Relaxed crystal structures

MgB2O4 (C2/c), relaxed in HSEsol:
{"group": "C2/c", "cell": {"a": 9.21, "b": 5.562, "c": 4.413, "beta": 108.11}, "sites": [["Mg", "4e", 0, 0.1694, 0.25], ["B", "8f", 0.1881, 0.3918, 0.8793], ["O", "8f", 0.1394, 0.4131, 0.5381], ["O", "8f", 0.1431, 0.151, 0.9771]]}
